Relaxed crystal structures

MnFe3Co2Si2 (R3m), relaxed in r2SCAN:
{"group": "R3m", "cell": {"a": 3.932, "c": 19.251}, "sites": [["Si", "3a", 0, 0, 0], ["Fe", "3a", 0, 0, 0.125], ["Mn", "3a", 0, 0, 0.2508], ["Co", "3a", 0, 0, 0.3763], ["Si", "3a", 0, 0, 0.5017], ["Fe", "3a", 0, 0, 0.6262], ["Fe", "3a", 0, 0, 0.7511], ["Co", "3a", 0, 0, 0.8754]]}
